Relaxed structures from a DFT study of the aqueous equilibrium [Rh(OH)3(H2O)3] ⇌ [Rh(OH)4(H2O)2]⁻ + H⁺

They can include metastable forms and fragments. Learned potentials proposed many of the starting structures.

A dissolved species (9 H, 6 O and 1 Rh atoms, singlet), relaxed in B3LYP-D4 in a continuum of water:
16
pbc="F F F"
Rh -0.035 -0.049 -0.055
O 0.463 2.014 -0.4
O 0.769 -0.511 -1.807
O -0.846 0.478 1.866
O -1.809 0.283 -0.876
O -0.484 -1.943 0.321
O 1.888 -0.348 0.86
H 0.945 2.081 -1.243
H -0.333 2.56 -0.523
H 0.047 -0.468 -2.453
H -0.88 -0.29 2.463
H -1.774 0.748 1.755
H -2.276 -0.566 -0.855
H -0.216 -2.444 -0.465
H 1.933 -1.257 1.203
H 2.609 -0.29 0.21

A dissolved species (9 H, 6 O and 1 Rh atoms, singlet), relaxed in B3LYP-D4 in a continuum of water:
16
pbc="F F F"
Rh 0.102 0.029 -0.119
O 0.212 -1.566 -1.29
O 0.872 1.195 -1.525
O -0.079 1.731 1.185
O 1.899 -0.318 0.644
O -1.842 0.471 -0.931
O -0.792 -1.201 1.402
H 0.655 -1.271 -2.101
H 0.228 2.531 0.724
H 0.502 1.651 1.96
H 2.22 -1.128 0.219
H 1.834 1.145 -1.41
H -2.064 -0.189 -1.611
H -2.551 0.398 -0.268
H -0.127 -1.416 2.079
H -1.07 -2.061 1.043

A dissolved species with 12 outer waters (33 H, 18 O and 1 Rh atoms, singlet), relaxed in B3LYP-D4 in a continuum of water:
52
pbc="F F F"
Rh -0.03 0.625 -0.208
O 0.026 -0.682 -1.738
O 0.848 2.05 -1.332
O -0.173 1.973 1.409
O 1.752 -0.054 0.454
O -1.867 1.401 -0.874
O -1.048 -0.809 0.949
H 0.272 -0.201 -2.542
H -0.326 2.864 1.003
H 0.683 2.081 1.917
H 1.959 -0.871 -0.029
H 1.788 2.097 -1.085
H -1.997 1.273 -1.856
H -2.626 0.943 -0.432
H -0.802 -0.826 1.925
H -0.908 -1.743 0.637
O 1.581 -2.662 -1.057
H 2.013 -3.1 -1.804
H 1.03 -1.914 -1.449
O -0.811 -3.38 0.083
H 0.091 -3.317 -0.314
H -1.421 -3.145 -0.656
O 2.133 -0.414 3.017
H 2.003 -0.351 2.016
H 2.911 -0.973 3.157
O 0.468 1.688 -3.896
H 0.673 1.898 -2.931
H 0.675 2.491 -4.396
O -2.156 1.131 -3.52
H -2.275 0.185 -3.701
H -1.215 1.324 -3.771
O -0.445 -1.141 3.49
H -0.552 -2.117 3.401
H 0.527 -0.972 3.453
O -0.979 -3.791 2.844
H -0.935 -3.724 1.864
H -0.346 -4.486 3.078
O -2.192 -2.118 -1.985
H -2.917 -1.614 -1.587
H -1.4 -1.506 -1.936
O 2.151 2.341 2.72
H 2.262 1.417 3.037
H 2.724 2.374 1.921
O 3.386 1.982 0.237
H 2.876 1.117 0.285
H 4.314 1.741 0.099
O -0.195 4.197 -0.171
H 0.199 3.472 -0.74
H -1.05 4.405 -0.577
O -3.651 -0.009 0.602
H -2.825 -0.488 0.843
H -4.203 -0.661 0.145

A dissolved species with 12 outer waters (33 H, 18 O and 1 Rh atoms, singlet), relaxed in B3LYP-D4 in a continuum of water:
52
pbc="F F F"
Rh -0.146 0.384 0.881
O -0.349 -1.204 -0.328
O -0.039 1.624 -0.703
O 0.062 2.015 2.227
O 1.851 0.124 0.871
O -2.214 0.774 0.949
O -0.376 -0.948 2.51
H 0.133 -1.045 -1.166
H 0.075 2.86 1.7
H 0.945 1.953 2.664
H 2.04 -0.81 0.697
H 0.713 1.362 -1.254
H -2.539 0.998 0.032
H -2.709 -0.027 1.263
H 0.058 -0.658 3.362
H 0.043 -1.811 2.252
O -2.632 -2.395 -0.644
H -1.727 -1.945 -0.55
H -2.444 -3.328 -0.825
O 0.134 3.982 0.405
H 0.072 3.151 -0.162
H -0.705 4.449 0.275
O -3.199 -0.835 -2.893
H -2.443 -1 -3.505
H -3.063 -1.46 -2.145
O -3.156 -1.564 1.935
H -2.27 -1.589 2.345
H -3.039 -2.021 1.068
O 0.638 -3.085 1.219
H 0.294 -2.476 0.497
H 0.05 -3.855 1.211
O 0.808 -0.124 4.757
H 1.21 -0.852 5.256
H 1.561 0.359 4.34
O 2.436 1.358 -3.047
H 3.156 1.309 -3.692
H 2.871 1.533 -2.17
O 2.508 1.224 3.14
H 3.346 1.707 3.126
H 2.426 0.729 2.267
O -2.574 1.516 -1.582
H -1.587 1.556 -1.478
H -2.766 0.695 -2.099
O 1.052 -0.953 -2.783
H 1.687 -1.684 -2.834
H 1.592 -0.127 -2.901
O 3.359 1.775 -0.545
H 4.275 1.499 -0.391
H 2.796 1.13 -0.02
O -1.018 -1.149 -4.569
H -0.959 -2.015 -4.999
H -0.237 -1.107 -3.964

A dissolved species with 12 outer waters (33 H, 18 O and 1 Rh atoms, singlet), relaxed in B3LYP-D4 in a continuum of water:
52
pbc="F F F"
Rh 0.299 -0.044 0.02
O 0.491 -1.827 -0.902
O 0.976 0.875 -1.632
O 0.03 1.741 1.104
O 2.187 -0.21 0.712
O -1.643 0.244 -0.702
O -0.474 -1.002 1.741
H 0.243 -1.717 -1.834
H -0.096 2.577 0.566
H 0.729 1.943 1.787
H 2.625 -0.947 0.248
H 1.913 1.08 -1.496
H -1.856 -0.27 -1.535
H -2.351 0.013 -0.042
H 0.232 -1.009 2.441
H -0.714 -1.935 1.529
O 1.731 -0.66 3.257
H 1.678 0.254 3.586
H 2.048 -0.532 2.311
O -0.413 2.849 -2.687
H -1.277 2.473 -2.912
H 0.113 2.083 -2.305
O -2.309 1.689 2.635
H -2.062 1.397 3.525
H -1.463 1.697 2.129
O -3.566 -0.21 1.123
H -3.439 -1.082 1.526
H -3.183 0.432 1.773
O 3.669 1.937 0.977
H 4.566 1.648 1.202
H 3.152 1.09 0.798
O -0.379 3.987 -0.242
H -1.245 4.344 0.006
H -0.483 3.669 -1.179
O 1.878 2.289 2.967
H 2.659 2.283 2.355
H 1.818 3.193 3.312
O -1.109 -3.336 0.443
H -0.683 -4.17 0.692
H -0.445 -2.847 -0.151
O -2.751 -3.562 -1.774
H -3.686 -3.583 -1.518
H -2.251 -3.544 -0.923
O -2.208 -1.093 -2.924
H -1.313 -1.086 -3.333
H -2.362 -2.009 -2.59
O 0.381 -0.601 -3.761
H 0.706 -0.046 -2.993
H 1.115 -1.185 -3.998
O 3.021 -2.586 -0.791
H 2.053 -2.36 -0.919
H 3.45 -2.333 -1.621

A dissolved species (8 H, 6 O and 1 Rh atoms, charge -1, singlet), relaxed in B3LYP-D4 in a continuum of water:
15
pbc="F F F"
Rh 0.006 0.116 -0.001
O 1.179 -1.554 -0.702
O -1.036 1.674 0.675
O 1.744 1.209 0.035
O 0.428 -0.507 2.021
O -1.681 -1.046 0.056
O -0.344 0.64 -1.893
H -0.902 1.431 -1.846
H 1.742 1.754 -0.767
H -0.209 -1.185 2.306
H 2.049 -1.218 -0.979
H -1.942 1.34 0.767
H -2.117 -0.94 -0.803
H 0.793 -1.949 -1.502
H 0.291 0.235 2.635

A dissolved species (8 H, 6 O and 1 Rh atoms, charge -1, singlet), relaxed in B3LYP-D4 in a continuum of water:
15
pbc="F F F"
Rh -0.089 -0.047 0.024
O -0.548 -1.903 0.594
O 0.462 1.922 -0.657
O 0.107 0.588 1.962
O -0.197 -0.633 -1.939
O -1.996 0.538 0.033
O 1.993 -0.609 0.06
H -0.508 -1.549 -1.944
H -2.4 0.136 -0.751
H -0.772 0.869 2.257
H -0.325 2.355 -1.031
H -0.771 -1.844 1.535
H 2.082 -1.426 0.582
H 0.698 2.466 0.115
H 2.264 -0.861 -0.84

A dissolved species (8 H, 6 O and 1 Rh atoms, charge -1, singlet), relaxed in B3LYP-D4 in a continuum of water:
15
pbc="F F F"
Rh -0.105 -0.083 0.041
O -0.28 -0.992 1.872
O 1.956 -0.72 -0.081
O 0.152 0.867 -1.756
O -0.625 -1.794 -0.844
O -1.991 0.559 0.134
O 0.519 1.718 1.049
H -0.663 -1.868 1.719
H 1.969 -1.659 -0.333
H 2.412 -0.262 -0.808
H -0.706 1.234 -2.014
H -0.752 -1.576 -1.781
H -2.383 0.097 0.891
H -0.235 2.094 1.537
H 0.733 2.386 0.374

A dissolved species (4 H, 4 O and 1 Rh atoms, charge -1, singlet), relaxed in B3LYP-D4 in a continuum of water:
9
pbc="F F F"
Rh 0.381 -0.229 0.01
O 0.683 1.393 -0.918
O -0.28 0.935 1.559
O 1.156 -1.413 -1.435
O -1.247 -1.185 0.11
H 0.414 2.105 -0.309
H 0.062 0.556 2.382
H 0.59 -1.401 -2.222
H -1.76 -0.762 0.824

A dissolved species (8 H, 6 O and 1 Rh atoms, charge -1, singlet), relaxed in B3LYP-D4 in a continuum of water:
15
pbc="F F F"
Rh -0.128 0.081 -0.029
O 0.365 0.045 2.077
O 1.472 -1.315 -0.401
O -1.348 -1.534 0.324
O 1.175 1.64 -0.277
O -0.56 0.115 -1.975
O -1.632 1.335 0.351
H 1.112 1.897 -1.209
H -2.246 -1.297 0.053
H 2.163 -0.913 -0.955
H -1.252 2.222 0.253
H -1.336 0.691 -2.055
H -0.211 -0.609 2.508
H 1.158 -2.086 -0.903
H 1.269 -0.273 2.236

A dissolved species (8 H, 6 O and 1 Rh atoms, charge -1, singlet), relaxed in B3LYP-D4 in a continuum of water:
15
pbc="F F F"
Rh -0.105 -0.055 -0.23
O 0.111 0.175 1.903
O 0.331 -2.061 -0.075
O -2.045 -0.445 0.006
O -0.254 -0.258 -2.211
O 1.986 0.408 -0.506
O -0.483 1.954 -0.36
H 0.144 1.115 2.147
H -0.687 -0.167 2.343
H 0.366 -2.278 0.868
H -2.107 -1.412 0.009
H -1.184 -0.474 -2.378
H 2.113 1.368 -0.411
H 2.55 0.005 0.175
H -0.734 2.127 -1.279

A dissolved species (8 H, 6 O and 1 Rh atoms, charge -1, singlet), relaxed in B3LYP-D4 in a continuum of water:
15
pbc="F F F"
Rh 0.066 -0.03 -0.275
O 0.199 0.24 1.86
O -2.074 -0.309 -0.125
O -0.26 1.979 -0.488
O 0.303 -2.063 -0.081
O 2.034 0.277 -0.383
O -0.08 -0.327 -2.244
H -2.439 0.078 0.689
H 0.022 1.175 2.062
H 0.602 2.393 -0.64
H 0.499 -2.251 0.848
H 2.423 -0.558 -0.684
H -0.165 0.559 -2.628
H 1.122 0.099 2.138
H -2.251 -1.262 -0.049

A dissolved species (8 H, 6 O and 1 Rh atoms, charge -1, singlet), relaxed in B3LYP-D4 in a continuum of water:
15
pbc="F F F"
Rh -0.095 -0.149 -0.35
O -1.817 -0.246 -1.359
O -0.215 -2.181 -0.061
O -1.24 0.062 1.468
O 0.023 1.878 -0.626
O 1.76 -0.077 0.754
O 0.973 -0.384 -2.021
H -1.389 -0.83 1.828
H 0.687 -2.521 0.031
H -1.946 0.638 -1.736
H 1.005 0.493 -2.433
H -0.707 2.291 -0.143
H 1.652 -0.357 1.679
H 2.064 0.845 0.803
H -0.756 0.538 2.164

A dissolved species (8 H, 6 O and 1 Rh atoms, charge -1, singlet), relaxed in B3LYP-D4 in a continuum of water:
15
pbc="F F F"
Rh -0.092 -0.047 0.021
O -0.564 -1.903 0.579
O 0.466 1.923 -0.653
O 0.108 0.572 1.965
O -0.204 -0.617 -1.946
O -1.995 0.551 0.033
O 1.988 -0.614 0.052
H -0.527 -1.53 -1.959
H -2.405 0.149 -0.748
H -0.773 0.835 2.269
H -0.334 2.376 -0.972
H -0.772 -1.851 1.525
H 2.084 -1.431 0.572
H 0.759 2.45 0.111
H 2.261 -0.862 -0.848

A dissolved species with 12 outer waters (32 H, 18 O and 1 Rh atoms, charge -1, singlet), relaxed in B3LYP-D4 in a continuum of water:
51
pbc="F F F"
Rh -0.67 -0.532 -0.518
O -0.612 -2.545 -0.668
O -0.671 1.59 -0.396
O -1.125 -0.671 1.488
O -0.167 -0.341 -2.5
O -2.631 -0.549 -0.996
O 1.382 -0.465 0.031
H -0.324 -1.194 -2.942
H -2.734 -1.128 -1.767
H -2.046 -0.976 1.568
H -1.504 1.924 -0.829
H -1.373 -2.892 -0.177
H 1.669 -1.389 0.275
H -0.723 1.843 0.57
H 1.909 -0.194 -0.777
O -2.945 1.993 -1.761
H -2.436 1.989 -2.606
H -2.992 1.024 -1.522
O 1.621 -3.046 0.698
H 1.303 -2.87 1.613
H 0.774 -3.031 0.167
O 2.349 0.388 -2.294
H 2.228 1.343 -2.082
H 1.418 0.09 -2.531
O -3.923 -1.525 1.086
H -3.513 -1.151 0.249
H -4.555 -0.853 1.38
O 1.585 2.936 -1.446
H 2.129 3.163 -0.656
H 0.778 2.515 -1.079
O 0.443 -2.065 3.017
H -0.103 -2.621 3.592
H -0.205 -1.536 2.433
O 2.043 1.292 2.081
H 1.834 0.66 1.355
H 2.244 0.723 2.862
O 3.145 3.432 0.816
H 2.81 2.685 1.371
H 2.881 4.236 1.29
O -1.185 1.641 -3.885
H -0.508 2.334 -3.867
H -0.784 0.873 -3.364
O 2.346 -0.494 4.154
H 2.014 -0.136 4.992
H 1.621 -1.083 3.819
O -0.697 1.808 2.255
H -0.939 0.843 2.105
H 0.283 1.77 2.336
O -0.766 -3.15 -3.234
H -0.712 -3.011 -2.242
H 0.033 -3.647 -3.463

A dissolved species with 12 outer waters (32 H, 18 O and 1 Rh atoms, charge -1, singlet), relaxed in B3LYP-D4 in a continuum of water:
51
pbc="F F F"
Rh 0.516 -0.115 -0.239
O 0.43 -2.075 0.246
O 0.769 1.889 -0.827
O 0.566 0.344 1.76
O 0.442 -0.6 -2.241
O -1.495 0.013 -0.228
O 2.639 -0.205 -0.226
H 0.081 -1.501 -2.3
H -1.791 -0.263 -1.109
H -0.003 1.121 1.921
H -0.011 2.327 -1.271
H -0.224 -2.18 0.952
H 2.914 -1.023 0.264
H 1.056 2.497 -0.099
H 2.941 -0.332 -1.165
O -0.512 -1.504 3.291
H -0.076 -0.778 2.738
H -0.692 -1.098 4.151
O -0.781 -3.404 -1.718
H -0.277 -2.956 -0.982
H -1.682 -3.482 -1.338
O 2.834 -2.503 1.165
H 1.874 -2.478 0.856
H 3.24 -3.249 0.7
O -1.343 0.768 -3.611
H -0.637 0.248 -3.111
H -0.995 0.882 -4.508
O 1.595 3.495 1.202
H 2.125 4.282 1.007
H 2.193 2.857 1.675
O -1.311 3.028 -2.084
H -1.421 2.256 -2.695
H -1.952 2.877 -1.353
O -2.605 2.309 0.241
H -3.547 2.172 0.416
H -2.208 1.389 0.075
O 2.859 1.416 2.39
H 1.993 0.933 2.17
H 3.487 1.07 1.739
O 2.957 -0.484 -2.885
H 3.276 -1.356 -3.163
H 1.957 -0.587 -2.764
O -0.899 2.857 2.355
H -1.54 2.746 1.616
H -0.101 3.253 1.949
O -2.722 -1.538 1.548
H -2.272 -0.941 0.882
H -2.048 -1.627 2.259
O -3.234 -3.512 -0.274
H -3.039 -2.868 0.456
H -3.327 -4.37 0.167

A dissolved species with 12 outer waters (32 H, 18 O and 1 Rh atoms, charge -1, singlet), relaxed in B3LYP-D4 in a continuum of water:
51
pbc="F F F"
Rh 0.733 -0.151 0.23
O 0.294 -2.068 0.711
O 1.316 1.806 -0.316
O 0.748 0.36 2.222
O 0.787 -0.615 -1.775
O -1.229 0.289 0.201
O 2.815 -0.548 0.392
H 0.485 -1.534 -1.88
H -1.651 -0.013 -0.626
H -0.162 0.293 2.549
H 0.698 2.278 -0.933
H -0.492 -2.047 1.285
H 2.934 -1.423 0.846
H 1.386 2.366 0.505
H 3.195 -0.636 -0.521
O -2.886 -3.128 -2.145
H -1.945 -3.283 -1.864
H -3.428 -3.561 -1.468
O -0.811 0.762 -3.343
H -0.166 0.237 -2.77
H -1.68 0.434 -3.028
O 3.339 -0.692 -2.25
H 3.628 0.164 -2.602
H 2.328 -0.636 -2.192
O -0.361 3.043 -2.056
H 0.024 3.712 -2.641
H -0.57 2.248 -2.63
O -0.971 4.264 2.235
H -1.395 3.724 1.512
H -1.49 4.074 3.03
O -0.289 -3.338 -1.463
H 0.187 -4.18 -1.491
H -0.072 -2.914 -0.565
O 2.252 -1.009 3.896
H 1.683 -0.467 3.263
H 3.03 -0.459 4.07
O 2.583 -2.84 1.821
H 2.577 -2.317 2.655
H 1.662 -2.69 1.46
O -2.007 2.812 0.209
H -1.542 3.12 -0.594
H -1.709 1.853 0.27
O -2.965 -0.408 -2.026
H -3.019 -1.396 -2.075
H -3.869 -0.098 -1.874
O 1.455 2.896 2.128
H 1.177 1.947 2.307
H 0.629 3.42 2.242
O -2.265 -1.271 2.066
H -3.024 -1.732 1.68
H -1.946 -0.645 1.347

A dissolved species with 12 outer waters (32 H, 18 O and 1 Rh atoms, charge -1, singlet), relaxed in B3LYP-D4 in a continuum of water:
51
pbc="F F F"
Rh 0.659 0.028 0.74
O 0.021 -1.883 0.938
O 1.44 1.977 0.514
O 0.342 0.359 2.746
O 1.028 -0.253 -1.268
O -1.234 0.637 0.428
O 2.652 -0.547 1.193
H 0.736 -1.151 -1.502
H -1.581 0.355 -0.439
H -0.582 0.107 2.92
H 1.007 2.484 -0.23
H -0.83 -1.868 1.401
H 2.64 -1.467 1.564
H 1.198 2.49 1.327
H 3.18 -0.574 0.353
O -2.552 -2.593 -2.591
H -1.688 -2.806 -2.148
H -3.214 -3.119 -2.118
O -2.672 0.066 -2.024
H -2.714 -0.899 -2.246
H -3.584 0.388 -2.052
O 0.125 3.419 -1.34
H -0.64 3.491 -0.727
H -0.118 2.699 -1.974
O -2.621 -0.276 2.482
H -3.117 0.475 2.838
H -2.17 0.078 1.657
O -1.676 3.18 0.782
H -1.553 2.183 0.643
H -2.632 3.329 0.826
O 0.341 3.004 2.787
H 0.293 2.008 2.904
H -0.459 3.215 2.262
O -0.148 -2.949 -1.42
H 0.305 -3.804 -1.424
H -0.117 -2.614 -0.464
O 3.63 -0.323 -1.313
H 3.925 -1.133 -1.754
H 2.624 -0.3 -1.432
O 1.643 -1.158 4.46
H 1.171 -0.545 3.81
H 2.463 -0.697 4.692
O 2.041 -2.927 2.343
H 1.954 -2.445 3.198
H 1.206 -2.678 1.857
O -0.331 1.232 -2.921
H -1.244 0.921 -2.733
H 0.226 0.668 -2.287
O 0.33 0.281 -5.405
H 0.214 -0.679 -5.349
H 0.083 0.614 -4.505

A dissolved species with 12 outer waters (32 H, 18 O and 1 Rh atoms, charge -1, singlet), relaxed in B3LYP-D4 in a continuum of water:
51
pbc="F F F"
Rh 0.423 -0.232 0.132
O 0.277 -2.101 0.895
O 0.659 1.697 -0.709
O 1.089 0.494 1.932
O -0.2 -0.884 -1.722
O -1.461 0.137 0.75
O 2.444 -0.563 -0.431
H -0.468 -1.814 -1.641
H -2.092 -0.391 0.224
H 0.613 0.04 2.644
H -0.146 2 -1.211
H -0.143 -2.01 1.768
H 2.734 -1.441 -0.056
H 0.722 2.337 0.045
H 2.481 -0.65 -1.418
O -1.409 -3.372 -0.642
H -0.757 -2.968 0.015
H -1.377 -4.33 -0.511
O -2.374 0.157 -2.655
H -1.491 -0.245 -2.335
H -2.424 -0.021 -3.605
O 2.784 -2.931 0.774
H 3.236 -2.733 1.626
H 1.816 -2.74 0.938
O 3.999 -2.14 3.161
H 3.938 -1.172 2.942
H 4.947 -2.327 3.223
O -3.475 -1.516 -0.686
H -2.827 -2.256 -0.691
H -3.24 -0.98 -1.473
O 3.65 0.465 2.46
H 2.663 0.469 2.237
H 4.094 0.585 1.607
O -2.173 2.63 0.85
H -1.945 1.639 0.84
H -3.026 2.708 1.301
O 2.01 -0.79 -3.097
H 1.088 -0.82 -2.683
H 2.065 0.066 -3.548
O -1.944 4.769 -3.532
H -2.897 4.893 -3.652
H -1.867 3.999 -2.918
O 0.52 3.058 1.655
H 0.716 2.11 1.919
H -0.454 3.077 1.548
O -1.618 2.629 -1.838
H -1.999 1.784 -2.189
H -1.998 2.735 -0.933
O -1.416 -0.986 3.151
H -1.534 -0.545 2.257
H -2.213 -1.52 3.281

A dissolved species with 12 outer waters (32 H, 18 O and 1 Rh atoms, charge -1, singlet), relaxed in B3LYP-D4 in a continuum of water:
51
pbc="F F F"
Rh 0.172 0.216 -0.297
O -0.019 -1.721 0.208
O 0.468 2.235 -0.87
O 0.861 0.733 1.568
O -0.498 -0.203 -2.194
O -1.728 0.546 0.293
O 2.173 -0.099 -0.875
H -0.853 -1.112 -2.221
H -2.295 0.308 -0.457
H 0.505 0.143 2.256
H -0.328 2.642 -1.317
H -0.962 -1.894 0.348
H 2.66 -0.753 -0.3
H 0.561 2.767 -0.04
H 2.216 -0.402 -1.817
O -2.542 1.154 -3.099
H -1.739 0.625 -2.777
H -2.468 1.179 -4.064
O 3.427 0.942 2.048
H 3.517 1.033 3.008
H 2.431 0.881 1.878
O -2.345 3.036 0.847
H -2.144 2.062 0.674
H -3.185 3.057 1.328
O 0.357 3.302 1.667
H 0.519 2.316 1.787
H -0.615 3.366 1.56
O -2.442 -0.839 2.421
H -3.175 -0.356 2.829
H -2.192 -0.308 1.603
O 1.376 -2.719 2.208
H 1.064 -2.186 2.965
H 0.817 -2.362 1.455
O -1.731 3.428 -1.852
H -2.129 2.663 -2.34
H -2.145 3.413 -0.962
O 3.535 -1.57 0.918
H 2.831 -2.034 1.434
H 3.667 -0.726 1.412
O -0.12 -0.906 3.82
H -0.177 -0.346 4.608
H -1.019 -0.877 3.401
O 1.725 -0.635 -3.489
H 0.813 -0.423 -3.104
H 1.968 0.136 -4.022
O -1.436 -2.944 -2.812
H -1.312 -2.95 -3.773
H -0.573 -3.252 -2.442
O 0.928 -3.459 -1.524
H 0.982 -4.307 -1.06
H 0.598 -2.802 -0.837
